Relaxed structures from a DFT study of interstitial C near the interface of SiO2 on 4H-SiC(1-100)

They can include metastable forms and reference structures, such as a clean host or a free molecule. Learned potentials proposed many of the starting structures, and made any amorphous part.

A periodic cell (C81H4O69Si112, charge +2), relaxed in r2SCAN:
266
Lattice="12.3112 0 0 0 10.0772 0 -0.1149 0.7693 25.09" pbc="T T T"
C 4.615 7.184 0.146
H 3.03 10.018 0.147
Si 7.631 5.16 0.171
Si 4.538 5.273 0.159
C 7.772 7.064 0.196
C 1.502 7.176 0.226
Si 10.763 5.137 0.331
Si 1.491 5.289 0.299
C 10.756 7.026 0.359
Si 6.172 7.762 1.032
Si 0.004 2.648 1.141
Si 6.113 2.686 1.114
Si 3.038 2.785 1.104
C 9.163 4.531 1.118
C 6.084 4.568 1.054
Si 3.064 7.756 1.104
C 6.182 9.649 1.142
C 9.221 9.639 1.149
Si 9.22 2.689 1.178
C 0.001 4.532 1.168
C 3.046 4.673 1.183
Si 9.229 7.743 1.18
Si 12.295 7.755 1.162
C 3.05 9.629 1.175
C 12.255 9.634 1.177
Si 1.511 0.197 2.021
Si 4.599 0.205 1.975
Si 7.699 0.168 2.038
C 1.547 2.09 2.029
C 4.563 2.105 1.999
C 7.675 2.068 2.014
Si 10.745 0.177 2.069
C 10.764 2.072 2.057
C 6.149 7.104 2.847
Si 3.04 5.249 2.935
Si 6.108 5.207 2.863
Si 9.191 5.192 2.902
Si 12.285 5.2 2.931
C 3.05 7.132 2.908
C 9.221 7.081 2.94
C 12.294 7.101 2.934
Si 7.715 2.686 3.748
Si 4.593 7.742 3.748
Si 1.518 2.718 3.803
Si 4.574 2.714 3.783
Si 10.767 2.693 3.811
C 1.509 4.607 3.846
C 4.59 4.609 3.835
C 7.635 4.566 3.807
C 10.73 4.578 3.813
Si 7.679 7.682 3.788
Si 10.758 7.719 3.822
Si 1.515 7.759 3.809
C 1.515 9.647 3.813
C 4.572 9.618 3.765
C 7.716 9.562 3.805
C 10.758 9.61 3.839
C 6.175 1.949 4.5
Si 6.144 10.162 4.531
Si 9.233 0.149 4.715
Si -0.017 0.188 4.713
Si 3.049 0.207 4.686
C -0.014 2.086 4.712
C 3.061 2.105 4.72
C 9.223 2.056 4.71
Si 7.616 5.159 5.604
Si 10.722 5.219 5.585
Si 1.457 5.274 5.607
Si 4.485 5.306 5.583
C 7.643 7.086 5.6
C 10.749 7.101 5.602
C 1.507 7.164 5.606
C 4.588 7.191 5.574
Si 6.524 1.869 6.254
Si 9.295 2.694 6.483
Si 12.28 2.727 6.482
Si 2.933 2.807 6.461
C 9.18 4.576 6.493
C 12.244 4.614 6.503
C 2.984 4.672 6.507
Si 9.221 7.698 6.489
Si 3.043 7.795 6.496
Si 6.136 7.766 6.471
Si 12.273 7.758 6.506
C -0.012 9.643 6.496
C 9.265 9.576 6.488
C 3.066 9.701 6.484
C 6.186 9.806 6.453
C 5.943 4.592 6.561
C 5.576 3.212 6.776
Si 4.58 0.265 7.367
C 7.874 1.95 7.422
C 1.482 2.113 7.381
C 10.791 2.091 7.408
C 4.532 2.357 7.359
Si 1.502 10.298 7.389
Si 10.784 10.266 7.406
Si 7.828 10.167 7.457
Si 9.193 5.234 8.277
Si 3.007 5.285 8.311
Si 6.061 5.307 8.326
Si 12.237 5.252 8.294
C 9.2 7.125 8.278
C 12.262 7.145 8.294
C 3.046 7.174 8.279
C 6.128 7.188 8.253
Si 7.663 2.725 9.147
C 7.619 4.617 9.091
C 4.592 9.694 9.117
Si 1.459 2.741 9.159
Si 10.748 2.733 9.207
Si 4.544 2.814 9.198
C 1.463 4.628 9.172
C 10.708 4.622 9.222
C 4.56 4.677 9.228
Si 1.492 7.783 9.176
Si 4.595 7.793 9.162
Si 7.68 7.751 9.192
Si 10.722 7.765 9.204
C 7.686 9.624 9.198
C 1.495 9.671 9.166
C 10.753 9.658 9.189
C 3.023 2.092 9.948
C 6.09 2.11 9.956
C 9.188 2.103 10.047
Si 3.042 10.274 10.036
Si 6.124 10.302 10.021
C -0.029 2.127 10.136
Si -0.031 10.301 10.113
Si 9.228 10.295 10.09
Si 7.628 5.253 10.871
C 1.502 7.165 10.948
C 4.647 7.173 10.945
Si 1.459 5.274 10.953
Si 4.616 5.282 11.045
Si 10.705 5.282 11.041
C 7.665 7.146 10.958
C 10.698 7.175 11.007
Si 3.011 2.743 11.662
Si 6.051 2.711 11.745
Si 9.203 2.71 11.828
C 3.007 4.631 11.781
C 9.107 4.583 11.788
Si 3.089 7.742 11.802
Si -0.047 7.796 11.836
C 3.063 9.611 11.806
C 6.129 9.713 11.775
C 6.185 4.583 11.876
Si 6.162 7.839 11.857
Si 9.165 7.837 11.906
C -0.03 9.658 11.901
C 9.215 9.716 11.865
Si -0.033 2.787 11.967
C 12.247 4.681 11.953
C 4.5 2.125 12.611
C 7.591 2.143 12.646
C 1.592 2.08 12.686
C 10.72 2.113 12.749
Si 1.554 10.252 12.723
Si 4.58 10.312 12.679
Si 7.641 10.354 12.702
Si 10.754 10.315 12.83
O 8.68 4.975 13.152
O 3.269 6.963 13.245
O 12.215 7.136 13.331
Si 2.966 5.376 13.497
O 6.366 7.524 13.474
O 8.954 7.58 13.527
Si 7.143 4.479 13.555
Si 0.052 5.54 13.653
H 10.649 2.503 13.776
O 7.29 2.862 13.895
O 2.112 2.559 13.977
H 4.619 9.843 14.077
Si 3.759 2.808 14.165
O 1.537 5.287 14.226
O 1.724 9.725 14.236
O 7.593 9.739 14.208
O 3.993 4.437 14.345
Si 7.638 8.108 14.369
O 10.814 9.834 14.385
O 11.346 5.106 14.817
O 6.632 5.152 14.886
O 4.213 2.092 15.506
O 2.791 7.751 15.749
Si 1.755 9.006 15.691
Si 11.177 9.409 15.921
O 7.63 7.819 15.951
O 0.228 8.522 15.967
Si 11.318 4.69 16.389
Si 6.103 5.178 16.419
O 11.006 3.101 16.456
O 5.07 6.425 16.474
O 9.94 8.663 16.605
O 11.501 0.618 16.819
O 2.272 10.109 16.768
Si 4.196 2.848 16.948
Si 3.98 7.54 16.852
O 5.484 3.796 16.981
O 2.947 3.867 17.081
O 0.445 4.939 17.127
O 10.118 5.466 17.117
O 4.615 9.04 17.112
O 7.424 5.277 17.288
Si 8.494 8.354 17.265
Si 11.687 2.043 17.479
O 0.928 2.43 17.706
Si 3.578 10.158 17.748
Si 1.525 3.933 17.829
O 4.162 1.582 17.958
Si 8.796 5.541 18.048
O 7.763 9.647 17.963
O 3.236 7.11 18.228
O 8.664 7.152 18.373
O 11.024 2.16 18.94
O 8.892 4.372 19.184
O 3.174 9.596 19.215
O 1.804 4.338 19.366
Si 8.016 10.208 19.499
Si 3.326 8.015 19.572
O 9.591 9.791 19.608
O 7.888 1.786 19.79
O 4.814 7.773 20.151
Si 8.562 3.239 20.332
O 11.689 8.147 20.341
Si 11.281 2.157 20.54
O 2.085 7.596 20.493
O 7.018 9.312 20.474
Si 10.673 9.371 20.728
Si 1.202 4.331 20.862
O 0.206 3.07 21.025
O 11.54 10.71 21.042
O 9.904 2.777 21.122
O 0.382 5.724 21.067
Si 0.602 7.331 21.064
Si 6.119 8.058 21.052
O 6.944 6.665 21.225
O 7.777 4.159 21.457
O 2.444 4.138 21.929
O 9.673 8.974 21.934
Si 7.797 5.634 22.152
O 9.238 6.411 22.366
O 5.516 8.32 22.532
O 0.603 7.885 22.577
Si 9.376 7.888 23.053
O 2.946 8.938 23.1
Si 2.751 4.496 23.467
Si 1.414 8.779 23.619
Si 4.484 8.913 23.589
O 7.296 5.464 23.709
O 0.803 10.303 23.678
O 4.967 10.483 23.729
O 7.66 0.9 23.841
O 4.101 5.408 23.75
O 10.524 0.858 23.864
O 1.468 5.407 23.902
O 8.004 8.249 23.905
H 10.704 5.472 24.017
O 10.652 8.125 24.039
Si 12.008 1.034 24.538
Si 6.181 1.11 24.522
Si 9.096 1.196 24.558
O 2.87 3.254 24.559
O 5.958 2.718 24.733
O -0.069 2.652 24.759
O 9.124 2.819 24.774

A periodic cell (C81H4O69Si112), relaxed in r2SCAN:
266
Lattice="12.3112 0 0 0 10.0772 0 -0.1149 0.7693 25.09" pbc="T T T"
C 4.601 7.201 0.136
Si 7.619 5.175 0.175
Si 4.526 5.287 0.161
C 7.758 7.079 0.184
C 1.483 7.189 0.215
H 3.029 10.04 0.156
Si 10.741 5.15 0.335
Si 1.473 5.299 0.297
C 10.738 7.043 0.356
C 6.07 4.587 1.041
Si 6.158 7.783 1.034
Si 6.09 2.702 1.125
Si 12.286 2.658 1.143
Si 3.022 2.791 1.113
C 9.145 4.55 1.117
Si 3.05 7.772 1.108
C 6.16 9.666 1.143
Si 9.176 2.706 1.213
C 12.291 4.544 1.157
C 3.03 4.685 1.17
Si 9.208 7.769 1.179
Si 12.275 7.768 1.165
C 3.036 9.64 1.18
C 12.226 9.646 1.176
C 9.184 9.664 1.163
Si 1.49 0.203 2.023
Si 4.585 0.213 2.005
C 1.519 2.095 2.015
C 4.546 2.111 1.993
Si 7.657 0.201 2.074
Si 10.714 0.196 2.08
C 7.625 2.097 2.057
C 10.733 2.091 2.061
C 6.14 7.128 2.835
Si 6.102 5.228 2.862
Si 9.168 5.223 2.903
Si 12.266 5.21 2.929
Si 3.035 5.261 2.931
C 3.043 7.149 2.899
C 9.196 7.12 2.93
C 12.274 7.111 2.924
Si 1.499 2.715 3.798
Si 4.561 2.72 3.787
Si 7.639 2.718 3.819
Si 10.726 2.714 3.825
C 1.493 4.604 3.812
C 4.577 4.611 3.793
C 7.633 4.606 3.792
C 10.71 4.602 3.807
Si 7.653 7.748 3.794
Si 10.735 7.743 3.818
Si 1.501 7.757 3.803
Si 4.593 7.763 3.764
C 1.487 9.645 3.803
C 7.657 9.636 3.831
C 10.722 9.632 3.838
C 4.585 9.651 3.787
Si 3.035 0.193 4.679
Si 6.112 0.2 4.694
Si 9.189 0.196 4.722
Si 12.267 0.194 4.705
C 3.031 2.087 4.681
C 6.1 2.094 4.685
C 9.183 2.094 4.715
C 12.268 2.091 4.695
Si 1.478 5.234 5.578
Si 4.575 5.238 5.571
Si 7.642 5.239 5.578
Si 10.71 5.237 5.59
C 1.493 7.129 5.584
C 4.584 7.135 5.554
C 7.653 7.131 5.571
C 10.728 7.128 5.59
C 3.017 4.6 6.441
Si 3.022 2.71 6.452
Si 6.106 2.72 6.458
Si 9.183 2.723 6.495
Si 12.256 2.715 6.468
C 6.112 4.608 6.469
C 9.174 4.611 6.495
C 12.246 4.604 6.473
Si 3.04 7.751 6.458
Si 6.12 7.758 6.455
Si 9.191 7.758 6.473
Si 12.263 7.752 6.481
C 3.029 9.638 6.459
C 6.118 9.647 6.466
C 9.191 9.65 6.493
C 12.262 9.639 6.48
C 1.477 2.084 7.343
C 4.568 2.078 7.316
Si 4.572 10.265 7.337
C 7.636 2.116 7.374
C 10.73 2.099 7.385
Si 1.488 10.266 7.357
Si 7.65 10.296 7.364
Si 10.732 10.277 7.381
Si 3 5.224 8.207
Si 6.109 5.242 8.247
C 3.041 7.12 8.24
C 6.135 7.134 8.227
C 9.197 7.137 8.249
Si 9.172 5.245 8.287
Si 12.235 5.231 8.254
C 12.255 7.124 8.264
C 4.533 4.582 9.045
Si 1.462 2.698 9.113
Si 4.563 2.693 9.072
C 1.456 4.587 9.119
Si 1.494 7.741 9.131
Si 4.607 7.739 9.116
Si 7.669 7.797 9.115
C 1.481 9.628 9.137
C 4.576 9.618 9.105
C 7.66 9.667 9.126
Si 7.625 2.733 9.171
Si 10.73 2.721 9.175
C 7.625 4.636 9.22
C 10.711 4.614 9.195
Si 10.718 7.758 9.166
C 10.739 9.646 9.161
C 3.023 2.037 9.909
C 6.07 2.06 10
C 9.175 2.085 10.011
Si 3.039 10.216 9.994
Si 6.104 10.253 9.998
Si 9.201 10.283 10.036
C -0.039 2.101 10.097
Si -0.04 10.272 10.071
Si 4.487 5.218 10.782
Si 1.441 5.221 10.895
C 1.501 7.109 10.906
C 4.653 7.095 10.89
C 7.713 7.257 10.886
Si 10.744 5.258 10.997
Si 7.736 5.42 10.985
C 10.712 7.153 10.975
Si 2.993 2.665 11.616
C 5.778 4.361 11.74
C 2.977 4.561 11.703
Si 3.094 7.672 11.742
Si 5.94 2.55 11.811
Si 9.184 2.681 11.772
C 9.213 4.558 11.839
Si -0.036 7.76 11.795
C 3.043 9.532 11.768
C 6.114 9.651 11.771
C 9.224 9.709 11.834
Si -0.046 2.748 11.92
C 12.255 4.644 11.93
Si 6.176 7.754 11.854
Si 9.189 7.853 11.857
C -0.033 9.621 11.866
C 6.715 5.029 12.46
C 4.41 1.97 12.649
C 1.563 2.032 12.653
C 7.581 2.118 12.658
C 10.706 2.084 12.706
Si 1.55 10.203 12.676
Si 4.543 10.186 12.677
Si 7.642 10.314 12.669
Si 10.76 10.297 12.785
O 3.294 6.904 13.194
O 9.192 4.741 13.314
O 12.238 7.104 13.299
Si 3 5.313 13.412
O 6.353 7.544 13.512
O 8.939 7.513 13.472
Si 0.086 5.509 13.622
H 10.641 2.483 13.727
Si 7.665 4.352 13.845
O 2.053 2.524 13.957
O 7.512 2.717 14.007
Si 3.7 2.738 14.144
H 4.587 9.678 14.063
O 1.58 5.247 14.172
O 1.736 9.691 14.202
O 7.653 9.72 14.193
O 4.011 4.363 14.278
Si 7.663 8.089 14.35
O 10.848 9.816 14.351
O 11.435 5.123 14.854
O 7.136 5.017 15.2
O 4.146 2.062 15.512
Si 1.795 8.968 15.645
O 2.832 7.711 15.716
O 7.7 7.804 15.947
O 0.269 8.495 15.947
Si 11.232 9.406 15.877
Si 11.311 4.68 16.396
O 5.132 6.368 16.357
O 11.032 3.084 16.46
Si 6.202 5.147 16.521
O 9.998 8.686 16.594
O 2.32 10.071 16.722
O 11.578 0.61 16.779
Si 4.049 7.49 16.783
Si 4.199 2.834 16.934
O 5.516 3.746 16.946
O 10.011 5.394 17.036
O 2.974 3.882 17.109
O 4.668 8.999 17.058
O 0.409 4.936 17.206
Si 8.561 8.358 17.249
Si 11.73 2.026 17.466
O 0.968 2.428 17.7
O 7.265 5.363 17.689
Si 3.626 10.12 17.693
Si 1.54 3.938 17.846
O 4.188 1.552 17.937
O 7.806 9.641 17.955
Si 8.802 5.554 18.113
O 3.339 7.047 18.18
O 8.794 7.181 18.377
O 11.071 2.122 18.933
O 9.018 4.369 19.221
O 3.214 9.543 19.153
O 1.833 4.33 19.382
Si 3.369 7.966 19.521
Si 8.045 10.206 19.493
O 9.621 9.802 19.606
O 7.919 1.79 19.779
O 4.843 7.749 20.138
Si 8.608 3.233 20.344
O 11.711 8.134 20.307
O 2.103 7.554 20.416
Si 11.315 2.129 20.536
O 7.036 9.311 20.46
Si 10.702 9.355 20.72
Si 1.218 4.327 20.874
O 0.226 3.06 21.019
Si 0.629 7.325 21.037
O 11.585 10.685 21.035
O 9.937 2.734 21.13
O 0.392 5.719 21.061
Si 6.131 8.061 21.057
O 6.959 6.67 21.231
O 7.81 4.162 21.449
O 2.453 4.139 21.938
O 9.696 8.959 21.914
Si 7.816 5.638 22.158
O 9.256 6.415 22.349
O 0.634 7.908 22.533
O 5.501 8.343 22.515
Si 9.388 7.889 23.051
O 2.936 8.97 23.092
Si 2.746 4.51 23.483
Si 1.403 8.798 23.62
Si 4.474 8.933 23.592
O 4.095 5.423 23.743
O 7.309 5.47 23.703
O 0.762 10.31 23.669
O 4.96 10.501 23.718
O 7.637 0.908 23.841
O 10.484 0.875 23.871
O 1.456 5.422 23.89
O 8.009 8.247 23.882
H 10.681 5.496 24.018
O 10.664 8.131 24.028
Si 11.974 1.043 24.547
Si 6.162 1.127 24.538
Si 9.061 1.215 24.583
O 2.857 3.263 24.558
O 5.95 2.737 24.734
O -0.105 2.663 24.752
O 9.071 2.837 24.8

A periodic cell (C81H4O69Si112, charge -1, net moment 1 μB), relaxed in r2SCAN:
266
Lattice="12.3112 0 0 0 10.0772 0 -0.1149 0.7693 25.09" pbc="T T T"
C 4.597 7.18 0.134
H 3.023 10.014 0.149
Si 7.617 5.159 0.165
Si 4.524 5.268 0.152
C 7.757 7.063 0.179
C 1.48 7.168 0.21
Si 10.738 5.128 0.325
Si 1.47 5.277 0.281
C 10.738 7.02 0.358
C 6.068 4.564 1.024
Si 6.155 7.761 1.032
Si 12.283 2.635 1.13
Si 6.087 2.679 1.112
Si 3.018 2.768 1.093
C 9.142 4.526 1.1
C 12.29 4.52 1.138
Si 3.045 7.748 1.108
C 6.157 9.643 1.135
Si 9.173 2.682 1.2
C 3.025 4.662 1.152
Si 9.205 7.746 1.178
Si 12.273 7.745 1.166
C 3.031 9.616 1.172
C 9.181 9.64 1.155
C 12.222 9.623 1.169
Si 1.487 0.179 2.018
Si 4.581 0.189 2
C 1.516 2.071 1.997
C 4.54 2.087 1.974
C 7.622 2.072 2.04
C 10.731 2.066 2.043
Si 7.653 0.175 2.069
Si 10.711 0.172 2.075
Si 6.097 5.202 2.849
C 6.135 7.102 2.826
Si 3.029 5.234 2.918
Si 9.165 5.197 2.889
Si 12.265 5.185 2.914
C 3.038 7.122 2.891
C 9.191 7.093 2.923
C 12.27 7.086 2.918
Si 1.495 2.689 3.786
Si 4.555 2.692 3.772
Si 7.636 2.689 3.805
Si 10.724 2.687 3.809
C 1.489 4.579 3.796
C 4.57 4.583 3.77
C 7.629 4.577 3.769
C 10.711 4.575 3.781
Si 1.495 7.731 3.801
Si 4.587 7.736 3.761
Si 7.647 7.719 3.792
Si 10.729 7.716 3.816
C 1.483 9.619 3.794
C 4.58 9.624 3.777
C 7.652 9.607 3.821
C 10.718 9.605 3.828
Si 3.031 0.166 4.677
Si 6.107 0.168 4.69
Si 9.184 0.164 4.717
Si 12.261 0.168 4.7
C 3.025 2.061 4.663
C 6.095 2.062 4.661
C 9.183 2.062 4.69
C 12.264 2.065 4.679
C 4.576 7.105 5.543
Si 1.472 5.209 5.569
Si 4.565 5.208 5.552
Si 7.638 5.207 5.557
Si 10.711 5.208 5.565
C 1.484 7.104 5.575
C 7.644 7.099 5.563
C 10.719 7.099 5.582
Si 3.017 2.683 6.439
Si 6.101 2.682 6.436
C 3.009 4.574 6.424
C 6.1 4.571 6.426
C 9.182 4.577 6.444
Si 9.182 2.688 6.472
Si 12.251 2.69 6.459
C 12.241 4.579 6.457
Si 3.032 7.724 6.457
Si 6.111 7.723 6.459
Si 9.179 7.726 6.477
Si 12.252 7.726 6.479
C 3.025 9.612 6.452
C 6.11 9.609 6.457
C 9.186 9.614 6.483
C 12.255 9.614 6.471
C 4.562 2.047 7.288
C 1.471 2.061 7.327
C 7.638 2.058 7.329
Si 4.57 10.233 7.342
C 10.725 2.071 7.371
Si 1.483 10.243 7.353
Si 7.642 10.242 7.367
Si 10.724 10.248 7.38
Si 2.995 5.204 8.198
Si 6.096 5.202 8.202
Si 9.18 5.211 8.231
Si 12.226 5.21 8.246
C 3.027 7.099 8.23
C 6.117 7.094 8.223
C 9.175 7.104 8.248
C 12.237 7.102 8.259
Si 4.564 2.667 9.046
C 4.527 4.552 9.019
Si 1.458 2.681 9.104
Si 7.628 2.68 9.109
C 1.447 4.571 9.105
C 7.646 4.567 9.061
Si 1.481 7.724 9.124
Si 4.596 7.712 9.134
C 1.474 9.612 9.127
C 4.575 9.594 9.107
C 7.65 9.615 9.136
Si 10.719 2.697 9.169
C 10.7 4.589 9.172
Si 7.635 7.734 9.165
Si 10.692 7.731 9.171
C 10.727 9.621 9.156
C 3.02 2.025 9.885
C 6.077 2.037 9.943
C 9.166 2.059 10.002
Si 3.038 10.205 9.988
Si 6.104 10.207 10.048
Si 9.184 10.253 10.041
C -0.043 2.082 10.088
Si 12.261 10.253 10.063
Si 4.495 5.199 10.767
Si 7.618 5.228 10.824
Si 1.427 5.218 10.884
C 1.474 7.109 10.898
C 4.599 7.064 10.88
C 7.662 7.109 10.927
Si 10.679 5.241 10.981
C 10.67 7.139 10.983
Si 3.008 2.678 11.588
C 6.017 4.543 11.557
Si 6.024 2.691 11.694
C 2.97 4.563 11.684
Si 3.083 7.681 11.726
Si 9.174 2.672 11.778
C 9.109 4.538 11.776
Si 12.247 7.749 11.784
C 3.05 9.551 11.763
C 6.124 9.602 11.81
C 9.189 9.69 11.832
Si -0.045 2.737 11.916
C 12.216 4.634 11.908
Si 9.113 7.811 11.876
C -0.042 9.613 11.858
Si 6.144 7.384 12.093
C 1.587 2.032 12.637
C 4.484 2.075 12.565
C 7.562 2.171 12.625
Si 4.588 10.241 12.636
C 10.704 2.066 12.701
C 6.327 5.465 12.677
Si 1.554 10.205 12.657
Si 7.603 10.348 12.685
Si 10.737 10.271 12.771
O 9.009 4.842 13.228
O 3.242 6.923 13.192
O 12.22 7.096 13.292
Si 2.981 5.324 13.389
O 8.885 7.568 13.518
Si 0.06 5.498 13.595
H 10.633 2.464 13.723
Si 7.464 4.597 13.815
O 6.295 7.764 13.759
O 2.116 2.503 13.938
O 7.312 2.937 13.87
Si 3.766 2.776 14.089
O 1.553 5.224 14.143
H 4.535 9.848 14.06
O 1.714 9.694 14.188
O 7.745 9.856 14.25
O 4.005 4.408 14.27
O 10.847 9.781 14.343
Si 7.679 8.232 14.439
O 11.396 5.117 14.826
O 7.23 5.055 15.335
O 4.232 2.129 15.474
Si 1.81 8.99 15.629
O 2.861 7.747 15.713
Si 11.267 9.432 15.868
O 7.765 7.901 16.028
O 0.292 8.505 15.963
Si 11.292 4.723 16.383
O 5.163 6.419 16.399
O 11.003 3.134 16.497
Si 6.236 5.208 16.594
O 11.655 0.679 16.691
O 10.065 8.771 16.691
O 2.331 10.11 16.696
Si 4.076 7.543 16.782
Si 4.219 2.894 16.897
O 5.526 3.813 17.009
O 2.974 3.928 17.045
O 10.011 5.461 17.04
O 4.684 9.056 17.061
O 0.406 4.986 17.171
Si 8.622 8.425 17.318
Si 11.748 2.061 17.446
O 0.975 2.488 17.692
Si 3.631 10.177 17.671
Si 1.553 3.997 17.799
O 7.261 5.451 17.801
O 4.175 1.613 17.907
O 7.829 9.694 18.01
Si 8.824 5.615 18.143
O 3.35 7.109 18.179
O 8.854 7.237 18.439
O 11.093 2.079 18.92
O 3.218 9.608 19.14
O 9.07 4.403 19.226
O 1.869 4.387 19.337
Si 3.383 8.033 19.511
Si 8.063 10.252 19.539
O 9.64 9.852 19.65
O 7.936 1.833 19.808
O 4.859 7.823 20.132
Si 8.645 3.271 20.344
O 11.733 8.168 20.301
O 2.125 7.612 20.418
Si 11.347 2.142 20.518
O 7.059 9.354 20.511
Si 10.729 9.383 20.74
Si 1.252 4.356 20.826
O 0.265 3.083 20.96
O 0.421 5.744 21.022
Si 0.651 7.351 21.021
O 9.98 2.767 21.119
Si 6.145 8.091 21.065
O 11.616 10.71 21.061
O 6.968 6.693 21.218
O 7.83 4.186 21.442
O 2.473 4.155 21.906
O 9.726 8.967 21.929
Si 7.822 5.66 22.147
O 9.266 6.426 22.337
O 0.635 7.898 22.529
O 5.507 8.326 22.529
Si 9.402 7.891 23.053
O 2.935 8.953 23.091
Si 2.749 4.503 23.461
Si 1.403 8.781 23.622
Si 4.471 8.915 23.597
O 4.097 5.414 23.728
O 7.308 5.476 23.686
O 0.764 10.293 23.666
O 4.953 10.486 23.713
O 7.634 0.885 23.833
O 10.481 0.852 23.867
O 1.456 5.411 23.868
O 8.019 8.238 23.88
H 10.676 5.485 24.004
O 10.676 8.119 24.033
Si 11.97 1.02 24.543
Si 6.16 1.106 24.533
O 2.854 3.251 24.531
Si 9.057 1.19 24.579
O -0.108 2.64 24.736
O 5.95 2.716 24.718
O 9.067 2.813 24.786
